Relaxed structures from a DFT study of interstitial O in SiC (P63mc)

They can include metastable forms and reference structures, such as a clean host or a free molecule. Learned potentials proposed many of the starting structures, and made any amorphous part.

A periodic cell (C200OSi200), relaxed in DD-r2SCAN (15.1% exact exchange):
401
Lattice="15.3472 0 0 -7.6736 13.2911 0 0 0 20.0951" pbc="T T T"
Si 3.068 0.001 -0.002
Si 9.21 0.001 -0.002
Si 4.604 2.659 -0.001
Si 7.673 2.659 -0.001
Si 6.139 5.318 0
Si 4.605 7.977 -0.001
Si 7.672 7.977 -0.001
Si 3.072 10.635 -0.002
Si 6.139 10.633 -0.001
Si 9.206 10.635 -0.002
Si 4.604 13.29 0
Si 7.673 13.29 0
C -0.001 0 1.883
C 3.067 0.003 1.882
C 6.139 0.003 1.881
C 9.21 0.003 1.882
C 12.278 0 1.883
C 1.535 2.655 1.876
C 4.604 2.66 1.883
C 7.673 2.66 1.883
C 10.742 2.655 1.876
C 13.812 2.654 1.875
C 0.003 5.314 1.867
C 3.073 5.319 1.876
C 6.139 5.318 1.884
C 9.204 5.319 1.876
C 12.274 5.314 1.867
C -1.535 7.983 1.865
C 1.54 7.979 1.87
C 4.605 7.976 1.883
C 7.672 7.976 1.883
C 10.737 7.979 1.87
C -6.141 10.635 1.882
C -3.078 10.643 1.865
C 0.008 10.643 1.865
C 3.071 10.635 1.882
C 6.139 10.634 1.884
Si 0 1.772 2.508
Si 3.069 1.773 2.51
Si 6.139 1.774 2.512
Si 9.208 1.773 2.51
Si 12.277 1.772 2.508
Si -1.535 4.427 2.487
Si 1.542 4.427 2.491
Si 4.605 4.432 2.511
Si 7.672 4.432 2.511
Si 10.735 4.427 2.491
Si -3.076 7.091 2.479
Si 0.006 7.091 2.479
Si 3.07 7.09 2.507
Si 6.139 7.09 2.512
Si 9.207 7.09 2.507
Si -4.605 9.75 2.504
Si 1.535 9.75 2.504
Si 4.604 9.748 2.512
Si 7.673 9.748 2.512
Si -1.535 9.772 2.469
Si -6.139 12.406 2.512
Si -3.071 12.41 2.507
Si 0.001 12.41 2.507
Si 3.069 12.406 2.512
Si 6.139 12.405 2.512
C -1.535 9.796 4.333
C 0 1.772 4.4
C 3.069 1.773 4.401
C 6.139 1.776 4.401
C 9.208 1.773 4.401
C 12.277 1.772 4.4
C -1.535 4.426 4.371
C 1.55 4.422 4.373
C 4.605 4.432 4.402
C 7.672 4.432 4.402
C 10.727 4.422 4.373
C -3.075 7.092 4.357
C 0.005 7.092 4.357
C 3.068 7.09 4.398
C 6.139 7.09 4.403
C 9.209 7.09 4.398
C -4.602 9.749 4.396
C 1.532 9.749 4.396
C 4.603 9.747 4.402
C 7.674 9.747 4.402
C -6.139 12.406 4.402
C -3.072 12.414 4.397
C 0.002 12.414 4.397
C 3.069 12.406 4.402
C 6.139 12.405 4.403
Si -1.535 8.034 4.892
Si 0 -0.001 5.023
Si 3.069 0.003 5.023
Si 6.139 0.004 5.021
Si 9.209 0.003 5.023
Si 12.277 -0.001 5.023
Si -1.535 2.658 5.016
Si 1.536 2.657 5.018
Si 4.604 2.66 5.023
Si 7.674 2.66 5.023
Si 10.741 2.657 5.018
Si 0.021 5.305 4.951
Si 3.071 5.318 5.019
Si 6.139 5.318 5.024
Si 9.207 5.318 5.019
Si 12.256 5.305 4.951
Si -4.6 7.975 5.013
Si 1.53 7.975 5.013
Si 4.603 7.975 5.023
Si 7.674 7.975 5.023
Si -6.137 10.633 5.022
Si -3.068 10.643 5.01
Si -0.002 10.643 5.01
Si 3.067 10.633 5.022
Si 6.139 10.632 5.024
C -1.535 8.062 6.707
C 0.011 5.301 6.829
C 12.266 5.301 6.829
C 3.068 0.002 6.907
C 6.139 0.003 6.905
C 9.209 0.002 6.907
C -1.535 2.658 6.906
C 1.531 2.661 6.905
C 4.603 2.66 6.907
C 7.674 2.66 6.907
C 10.746 2.661 6.905
C 3.061 5.317 6.906
C 6.139 5.317 6.909
C 9.217 5.317 6.906
C -4.594 7.971 6.903
C 1.524 7.971 6.903
C 4.601 7.973 6.907
C 7.677 7.973 6.907
C -6.136 10.63 6.907
C -3.068 10.638 6.899
C -0.002 10.638 6.899
C 3.066 10.63 6.907
C 6.139 10.631 6.908
C -7.674 13.29 6.908
C 4.604 13.29 6.908
Si -1.535 6.254 7.118
Si 1.534 0.886 7.536
Si 4.604 0.887 7.536
Si 7.673 0.887 7.536
Si 10.743 0.886 7.536
Si 13.812 0.883 7.537
Si -0.006 3.55 7.529
Si 3.067 3.544 7.535
Si 6.139 3.544 7.536
Si 9.21 3.544 7.535
Si 12.283 3.55 7.529
Si 1.516 6.2 7.53
Si 4.599 6.201 7.536
Si 7.678 6.201 7.536
Si 10.762 6.2 7.53
Si -3.047 8.857 7.512
Si -0.023 8.857 7.512
Si 3.062 8.856 7.536
Si 6.139 8.858 7.536
Si 9.216 8.856 7.536
Si -4.601 11.518 7.534
Si -1.535 11.521 7.534
Si 1.531 11.518 7.534
Si 4.602 11.515 7.536
Si 7.675 11.515 7.536
O -1.535 6.743 8.628
C 1.537 0.878 9.427
C 4.604 0.884 9.426
C 7.673 0.884 9.426
C 10.74 0.878 9.427
C 13.812 0.882 9.428
C 0.007 3.536 9.429
C 3.069 3.54 9.427
C 6.139 3.542 9.426
C 9.208 3.54 9.427
C 12.271 3.536 9.429
C 1.513 6.188 9.431
C 4.6 6.198 9.427
C 7.678 6.198 9.427
C 10.765 6.188 9.431
C -3.049 8.85 9.432
C -0.021 8.85 9.432
C 3.061 8.851 9.427
C 6.139 8.855 9.426
C 9.216 8.851 9.427
C -4.6 11.512 9.426
C -1.535 11.518 9.426
C 1.53 11.512 9.426
C 4.602 11.513 9.426
C 7.675 11.513 9.426
C -1.535 6.139 9.895
Si 1.54 2.647 10.05
Si 10.737 2.647 10.05
Si 4.605 2.655 10.048
Si 7.673 2.655 10.048
Si 3.065 5.311 10.05
Si 6.139 5.313 10.047
Si 9.212 5.311 10.05
Si -4.587 7.968 10.047
Si 1.517 7.968 10.047
Si 4.6 7.971 10.047
Si 7.677 7.971 10.047
Si -6.134 10.626 10.047
Si 3.064 10.626 10.047
Si 6.139 10.628 10.047
Si -4.601 13.284 10.047
Si -1.535 13.288 10.048
Si 1.531 13.284 10.047
Si 4.603 13.285 10.048
Si 7.675 13.285 10.048
Si 13.812 2.654 10.051
Si -3.064 10.625 10.052
Si -0.006 10.625 10.052
Si 0.052 5.26 10.168
Si 12.225 5.26 10.168
Si -1.535 7.986 10.167
C 6.139 0 11.933
C 1.537 2.654 11.938
C 4.604 2.657 11.933
C 7.673 2.657 11.933
C 10.74 2.654 11.938
C 13.812 2.655 11.938
C 3.068 5.312 11.938
C 6.139 5.315 11.931
C 9.209 5.312 11.938
C -4.598 7.97 11.936
C 1.528 7.97 11.936
C 4.602 7.971 11.932
C 7.675 7.971 11.932
C -6.137 10.629 11.932
C -3.068 10.637 11.941
C -0.002 10.637 11.941
C 3.067 10.629 11.932
C 6.139 10.629 11.931
C -4.604 13.289 11.932
C 1.534 13.289 11.932
C 4.603 13.287 11.932
C 7.674 13.287 11.932
C 0.024 5.293 12.024
C 12.253 5.293 12.024
C -1.535 8.022 12.036
Si 0.002 1.768 12.565
Si 3.071 1.767 12.562
Si 6.139 1.771 12.561
Si 9.206 1.767 12.562
Si 12.276 1.768 12.565
Si -1.535 4.416 12.603
Si 1.553 4.415 12.604
Si 4.606 4.429 12.561
Si 7.671 4.429 12.561
Si 10.725 4.415 12.604
Si -3.07 7.094 12.599
Si 0 7.094 12.599
Si 3.067 7.086 12.563
Si 6.139 7.087 12.559
Si 9.211 7.086 12.563
Si -4.601 9.745 12.564
Si 1.531 9.745 12.564
Si 4.603 9.744 12.559
Si 7.674 9.744 12.559
Si -1.535 9.774 12.609
Si -6.138 12.401 12.56
Si -3.071 12.406 12.563
Si 0.001 12.406 12.563
Si 3.068 12.401 12.56
Si 6.139 12.401 12.56
C 6.139 7.087 14.45
C 4.604 9.745 14.449
C 7.674 9.745 14.449
C 6.139 12.403 14.45
C 0.001 1.77 14.455
C 3.071 1.77 14.453
C 6.139 1.772 14.451
C 9.207 1.77 14.453
C 12.276 1.77 14.455
C -1.535 4.424 14.481
C 1.547 4.422 14.481
C 4.606 4.429 14.452
C 7.672 4.429 14.452
C 10.73 4.422 14.481
C -3.073 7.088 14.48
C 0.003 7.088 14.48
C 3.069 7.086 14.454
C 9.208 7.086 14.454
C -4.603 9.746 14.455
C 1.533 9.746 14.455
C -1.535 9.765 14.487
C -6.139 12.404 14.45
C -3.071 12.408 14.453
C 0.001 12.408 14.453
C 3.069 12.404 14.45
Si 3.069 0 15.072
Si 6.139 0.001 15.072
Si 9.208 0 15.072
Si 1.538 2.651 15.083
Si 4.605 2.657 15.072
Si 7.672 2.657 15.072
Si 10.739 2.651 15.083
Si 13.812 2.652 15.083
Si 0.005 5.313 15.088
Si 3.076 5.315 15.082
Si 6.139 5.316 15.072
Si 9.201 5.315 15.082
Si 12.272 5.313 15.088
Si -1.535 7.981 15.086
Si 1.537 7.975 15.081
Si 4.604 7.974 15.071
Si 7.673 7.974 15.071
Si 10.74 7.975 15.081
Si -6.139 10.632 15.071
Si -3.073 10.64 15.084
Si 0.003 10.64 15.084
Si 3.069 10.632 15.071
Si 6.139 10.631 15.07
Si 4.604 13.288 15.072
Si 7.674 13.288 15.072
C 3.068 0.001 16.956
C 6.139 0.002 16.956
C 9.209 0.001 16.956
C 1.535 2.654 16.963
C 4.604 2.658 16.956
C 7.673 2.658 16.956
C 10.742 2.654 16.963
C 13.812 2.653 16.962
C 0.002 5.315 16.966
C 3.073 5.317 16.962
C 6.139 5.317 16.956
C 9.204 5.317 16.962
C 12.275 5.315 16.966
C -1.535 7.977 16.965
C 1.538 7.976 16.961
C 4.605 7.975 16.955
C 7.672 7.975 16.955
C 10.739 7.976 16.961
C -3.074 10.637 16.963
C 0.004 10.637 16.963
C 3.071 10.633 16.954
C 6.139 10.632 16.954
C 9.206 10.633 16.954
C 4.604 13.289 16.955
C 7.673 13.289 16.955
Si 1.534 0.883 17.586
Si 4.603 0.886 17.584
Si 7.674 0.886 17.584
Si 10.743 0.883 17.586
Si 13.812 0.882 17.585
Si 0 3.541 17.587
Si 3.07 3.544 17.586
Si 6.139 3.545 17.584
Si 9.207 3.544 17.586
Si 12.277 3.541 17.587
Si -1.535 6.203 17.586
Si 1.537 6.203 17.586
Si 4.606 6.204 17.586
Si 7.671 6.204 17.586
Si 10.74 6.203 17.586
Si -3.072 8.863 17.585
Si 0.002 8.863 17.585
Si 3.072 8.863 17.584
Si 6.139 8.861 17.583
Si 9.205 8.863 17.584
Si -4.609 11.521 17.584
Si -1.535 11.522 17.584
Si 1.539 11.521 17.584
Si 4.605 11.518 17.583
Si 7.672 11.518 17.583
C 1.533 0.884 19.473
C 4.603 0.887 19.474
C 7.674 0.887 19.474
C 10.744 0.884 19.473
C 13.812 0.883 19.473
C 0 3.542 19.472
C 3.07 3.545 19.474
C 6.139 3.545 19.474
C 9.208 3.545 19.474
C 12.277 3.541 19.472
C -1.535 6.203 19.471
C 1.537 6.204 19.472
C 4.606 6.205 19.474
C 7.671 6.205 19.474
C 10.74 6.204 19.472
C -3.073 8.864 19.47
C 0.003 8.864 19.47
C 3.073 8.864 19.472
C 6.139 8.862 19.473
C 9.204 8.864 19.471
C -4.61 11.523 19.47
C -1.535 11.522 19.471
C 1.54 11.523 19.47
C 4.605 11.519 19.473
C 7.672 11.519 19.473
Si 6.139 0.002 20.093
Si 1.535 2.656 20.09
Si 10.743 2.656 20.09
Si 13.812 2.654 20.089
Si 0.001 5.315 20.084
Si 3.072 5.318 20.09
Si 9.205 5.318 20.09
Si 12.276 5.315 20.084
Si -1.535 7.978 20.082
Si 1.539 7.978 20.086
Si 10.738 7.978 20.086
Si -3.075 10.638 20.083
Si 0.005 10.638 20.083

A periodic cell (C200OSi200, charge -2), relaxed in DD-r2SCAN (15.1% exact exchange):
401
Lattice="15.3472 0 0 -7.6736 13.2911 0 0 0 20.0951" pbc="T T T"
Si 0.009 0.015 -0.001
Si 3.059 0.015 -0.001
Si 9.208 0 -0.001
Si 7.676 2.661 -0.001
Si 10.74 2.661 -0.001
Si 1.534 2.758 0.042
Si -3.053 5.318 -0.001
Si 0.086 5.267 0.042
Si 2.983 5.267 0.042
Si 6.121 5.318 -0.001
Si 9.208 5.318 -0.001
Si -4.602 7.974 -0.001
Si -1.528 7.96 -0.001
Si 4.596 7.96 -0.001
Si 7.67 7.974 -0.001
Si -6.139 10.636 -0.001
Si -3.071 10.633 -0.001
Si -0.004 10.635 -0.001
Si 3.072 10.635 -0.001
Si 6.139 10.633 -0.001
Si -1.536 13.288 -0.001
Si 4.604 13.288 -0.001
O 1.534 4.431 0.659
C 6.141 -0.001 1.886
C 9.208 0 1.885
C 12.274 -0.001 1.886
C -1.536 2.658 1.887
C 4.604 2.658 1.887
C 7.676 2.657 1.886
C 10.74 2.657 1.886
C 6.159 5.315 1.887
C 9.208 5.316 1.885
C 12.256 5.315 1.887
C -4.606 7.976 1.885
C -1.544 7.994 1.887
C 1.534 7.976 1.887
C 4.613 7.994 1.887
C 7.674 7.976 1.885
C -6.139 10.632 1.885
C -3.07 10.633 1.885
C 0 10.637 1.886
C 3.069 10.637 1.886
C 6.138 10.633 1.885
C -4.593 13.274 1.887
C 7.661 13.274 1.887
C 1.534 2.54 1.976
C -0.103 5.376 1.976
C 3.171 5.376 1.976
Si 1.534 4.431 2.42
Si -0.003 1.749 2.532
Si 3.071 1.749 2.532
Si 6.133 1.776 2.509
Si 9.208 1.772 2.511
Si 12.283 1.776 2.509
Si -1.556 4.441 2.532
Si 4.625 4.441 2.532
Si 7.678 4.432 2.509
Si 10.738 4.432 2.509
Si -3.068 7.088 2.509
Si -0.02 7.102 2.532
Si 3.088 7.102 2.532
Si 6.136 7.088 2.509
Si 9.208 7.089 2.509
Si -4.604 9.747 2.509
Si 1.534 9.741 2.509
Si 7.673 9.747 2.509
Si -1.539 9.751 2.509
Si 4.607 9.751 2.509
Si -6.139 12.408 2.509
Si -3.069 12.401 2.509
Si 0 12.406 2.511
Si 3.069 12.406 2.511
Si 6.137 12.401 2.509
C -0.014 1.766 4.426
C 3.083 1.766 4.426
C 6.142 1.77 4.406
C 9.208 1.772 4.405
C 12.273 1.77 4.406
C -1.548 4.422 4.426
C 1.534 4.431 4.398
C 4.616 4.422 4.426
C 7.676 4.43 4.405
C 10.74 4.43 4.405
C -3.069 7.088 4.406
C 0 7.104 4.426
C 3.068 7.104 4.426
C 6.137 7.088 4.406
C 9.208 7.089 4.404
C -4.605 9.747 4.404
C -1.536 9.75 4.405
C 4.605 9.75 4.405
C 7.673 9.747 4.404
C 1.534 9.752 4.406
C -6.139 12.407 4.406
C -3.068 12.403 4.405
C 0 12.406 4.405
C 3.068 12.406 4.404
C 6.137 12.403 4.405
Si 3.071 0.002 5.027
Si 6.139 0 5.021
Si 9.208 0 5.021
Si 12.277 0 5.021
Si 15.344 0.002 5.027
Si 1.534 2.67 5.009
Si 4.608 2.656 5.033
Si 7.673 2.658 5.021
Si 10.742 2.658 5.021
Si 13.807 2.656 5.032
Si 0.009 5.311 5.009
Si 3.059 5.311 5.009
Si 6.139 5.314 5.027
Si 9.208 5.316 5.022
Si 12.277 5.314 5.027
Si -4.603 7.974 5.021
Si -1.533 7.977 5.027
Si 1.534 7.98 5.032
Si 4.601 7.977 5.027
Si 7.671 7.974 5.021
Si -6.139 10.635 5.021
Si -3.069 10.634 5.022
Si 0 10.633 5.021
Si 3.069 10.633 5.021
Si 6.138 10.634 5.022
C 6.138 0 6.909
C 9.208 0 6.909
C 12.277 0 6.909
C 1.534 2.656 6.909
C 4.607 2.657 6.919
C 7.674 2.659 6.909
C 10.742 2.659 6.909
C 13.809 2.657 6.919
C -0.002 5.318 6.909
C 3.071 5.318 6.909
C 6.142 5.319 6.914
C 9.208 5.318 6.91
C 12.274 5.319 6.914
C -4.606 7.976 6.909
C -1.539 7.977 6.914
C 1.534 7.979 6.919
C 4.607 7.977 6.914
C 7.674 7.976 6.909
C -6.139 10.632 6.909
C -3.071 10.633 6.91
C -0.001 10.634 6.909
C 3.069 10.634 6.909
C 6.139 10.633 6.91
C -4.604 13.288 6.914
C 7.673 13.287 6.914
Si 1.534 0.888 7.535
Si 4.603 0.886 7.538
Si 7.673 0.887 7.534
Si 10.743 0.887 7.534
Si 13.813 0.886 7.538
Si 0.001 3.546 7.532
Si 3.067 3.546 7.532
Si 6.138 3.546 7.538
Si 9.208 3.545 7.535
Si 12.277 3.546 7.538
Si -1.534 6.202 7.535
Si 1.534 6.201 7.532
Si 4.602 6.202 7.535
Si 7.673 6.204 7.537
Si 10.742 6.204 7.537
Si -3.071 8.861 7.537
Si -0.001 8.861 7.538
Si 3.07 8.861 7.538
Si 6.139 8.861 7.537
Si 9.208 8.861 7.535
Si -4.605 11.519 7.537
Si -1.536 11.519 7.535
Si 1.534 11.519 7.534
Si 4.604 11.519 7.535
Si 7.674 11.519 7.537
C 1.534 0.885 9.427
C 4.604 0.885 9.428
C 7.673 0.887 9.426
C 10.743 0.887 9.426
C 13.812 0.885 9.428
C -0.001 3.545 9.426
C 3.069 3.545 9.426
C 6.14 3.546 9.428
C 9.208 3.546 9.426
C 12.276 3.545 9.428
C -1.536 6.203 9.427
C 1.534 6.203 9.426
C 4.605 6.204 9.427
C 7.674 6.204 9.429
C 10.741 6.204 9.429
C -3.072 8.861 9.429
C -0.002 8.862 9.428
C 3.07 8.862 9.428
C 6.14 8.861 9.429
C 9.208 8.861 9.428
C -4.605 11.518 9.429
C -1.536 11.519 9.426
C 1.534 11.519 9.426
C 4.605 11.519 9.426
C 7.674 11.518 9.429
Si 0 0 10.047
Si 3.068 0 10.047
Si 6.138 -0.001 10.046
Si 9.208 0 10.046
Si 12.278 -0.001 10.046
Si -1.535 2.659 10.045
Si 1.534 2.659 10.045
Si 4.603 2.659 10.045
Si 7.674 2.66 10.046
Si 10.742 2.66 10.046
Si -3.07 5.318 10.047
Si 0 5.317 10.045
Si 3.069 5.317 10.045
Si 6.139 5.318 10.047
Si 9.208 5.318 10.049
Si -4.605 7.975 10.049
Si -1.536 7.975 10.047
Si 1.534 7.974 10.045
Si 4.605 7.975 10.047
Si 7.674 7.975 10.049
Si -6.139 10.633 10.049
Si -3.071 10.633 10.049
Si -0.002 10.633 10.046
Si 3.07 10.633 10.046
Si 6.139 10.633 10.049
C 0 -0.001 11.93
C 3.069 -0.001 11.93
C 6.139 -0.001 11.928
C 9.208 0 11.929
C 12.277 -0.001 11.928
C 1.534 2.658 11.927
C 4.605 2.658 11.928
C 7.675 2.659 11.928
C 10.741 2.659 11.928
C 13.811 2.658 11.928
C -3.071 5.318 11.93
C -0.001 5.317 11.927
C 3.069 5.317 11.927
C 6.14 5.318 11.93
C 9.208 5.317 11.932
C -4.605 7.975 11.933
C -1.537 7.976 11.93
C 1.534 7.976 11.928
C 4.605 7.976 11.93
C 7.673 7.975 11.933
C -6.139 10.633 11.933
C -3.07 10.633 11.932
C -0.002 10.634 11.928
C 3.07 10.634 11.928
C 6.139 10.633 11.932
Si 0 1.772 12.558
Si 3.069 1.772 12.558
Si 6.141 1.771 12.555
Si 9.208 1.773 12.559
Si 12.275 1.771 12.555
Si -1.536 4.431 12.558
Si 1.534 4.431 12.558
Si 4.604 4.431 12.558
Si 7.673 4.431 12.561
Si 10.743 4.431 12.561
Si -3.07 7.089 12.563
Si -0.001 7.089 12.558
Si 3.069 7.089 12.558
Si 6.138 7.089 12.563
Si 9.208 7.089 12.563
Si -4.605 9.747 12.563
Si -1.535 9.747 12.561
Si 1.534 9.75 12.555
Si 4.604 9.747 12.561
Si 7.673 9.747 12.563
Si -6.139 12.406 12.563
Si -3.07 12.406 12.562
Si -0.001 12.405 12.559
Si 3.069 12.405 12.559
Si 6.139 12.406 12.561
C -0.002 1.771 14.441
C 3.07 1.771 14.441
C 6.145 1.769 14.437
C 9.208 1.772 14.446
C 12.271 1.769 14.437
C -1.537 4.43 14.441
C 1.534 4.431 14.441
C 4.606 4.43 14.441
C 7.673 4.431 14.449
C 10.742 4.431 14.449
C -0.001 7.091 14.441
C 3.07 7.091 14.441
C -1.535 9.747 14.449
C 4.604 9.747 14.449
C 1.534 9.755 14.437
C -3.07 12.405 14.449
C 0 12.406 14.446
C 3.068 12.406 14.446
C 6.138 12.405 14.449
C -3.07 7.089 14.45
C 6.138 7.089 14.45
C 9.208 7.089 14.451
C -4.605 9.747 14.451
C 7.673 9.747 14.451
C -6.139 12.405 14.45
Si 0 0.003 15.076
Si 3.069 0.003 15.076
Si 6.14 0.001 15.071
Si 9.208 0 15.071
Si 12.276 0.001 15.07
Si 1.534 2.658 15.07
Si 4.611 2.654 15.059
Si 7.673 2.657 15.071
Si 10.742 2.657 15.07
Si 13.805 2.654 15.059
Si -3.067 5.316 15.076
Si -0.001 5.317 15.07
Si 3.069 5.317 15.07
Si 6.136 5.316 15.076
Si 9.208 5.316 15.075
Si -4.604 7.974 15.076
Si -1.533 7.973 15.076
Si 1.534 7.984 15.059
Si 4.601 7.973 15.076
Si 7.672 7.974 15.076
Si -6.139 10.635 15.076
Si -3.069 10.634 15.075
Si 0.001 10.634 15.07
Si 3.068 10.634 15.071
Si 6.137 10.634 15.075
C 4.62 2.649 16.921
C 13.795 2.649 16.921
C 1.534 2.657 16.938
C -0.001 5.317 16.938
C 3.07 5.317 16.938
C 1.534 7.994 16.921
C 0 0.002 16.955
C 3.069 0.002 16.955
C 6.141 -0.001 16.951
C 9.208 0 16.953
C 12.274 -0.001 16.951
C 7.676 2.657 16.951
C 10.74 2.657 16.951
C -3.068 5.316 16.955
C 6.137 5.316 16.955
C 9.208 5.317 16.956
C -4.604 7.975 16.956
C -1.534 7.974 16.955
C 4.602 7.974 16.955
C 7.673 7.975 16.956
C -6.139 10.634 16.956
C -3.07 10.633 16.956
C 0 10.637 16.951
C 3.069 10.637 16.951
C 6.138 10.633 16.956
Si 1.534 0.898 17.604
Si 4.606 0.889 17.582
Si 7.673 0.886 17.584
Si 10.742 0.886 17.584
Si 13.81 0.889 17.582
Si -0.019 3.534 17.563
Si 3.087 3.534 17.563
Si 6.138 3.542 17.582
Si 9.208 3.543 17.585
Si 12.278 3.542 17.582
Si -1.525 6.197 17.604
Si 1.534 6.224 17.563
Si 4.594 6.197 17.604
Si 7.669 6.201 17.588
Si 10.746 6.201 17.588
Si -3.066 8.859 17.588
Si 0.002 8.862 17.582
Si 3.066 8.862 17.582
Si 6.135 8.859 17.588
Si 9.208 8.861 17.587
Si -4.605 11.524 17.588
Si -1.534 11.52 17.585
Si 1.534 11.519 17.584
Si 4.603 11.52 17.585
Si 7.673 11.524 17.588
C -0.091 3.493 19.392
C 3.159 3.493 19.392
C 1.534 6.307 19.392
C 1.534 0.9 19.482
C 4.615 0.873 19.471
C 7.675 0.885 19.474
C 10.74 0.885 19.474
C 13.8 0.873 19.471
C 6.156 3.541 19.471
C 9.208 3.544 19.473
C 12.259 3.541 19.471
C -1.524 6.196 19.481
C 4.592 6.196 19.481
C 7.672 6.202 19.475
C 10.743 6.202 19.475
C -3.069 8.861 19.475
C -0.007 8.878 19.471
C 3.075 8.878 19.471
C 6.137 8.861 19.475
C 9.208 8.861 19.475
C -4.604 11.52 19.475
C -1.535 11.52 19.473
C 1.534 11.522 19.474
C 4.603 11.52 19.473
C 7.672 11.52 19.475
Si 4.618 2.651 20.081
Si 13.798 2.651 20.081
Si 1.534 7.991 20.081
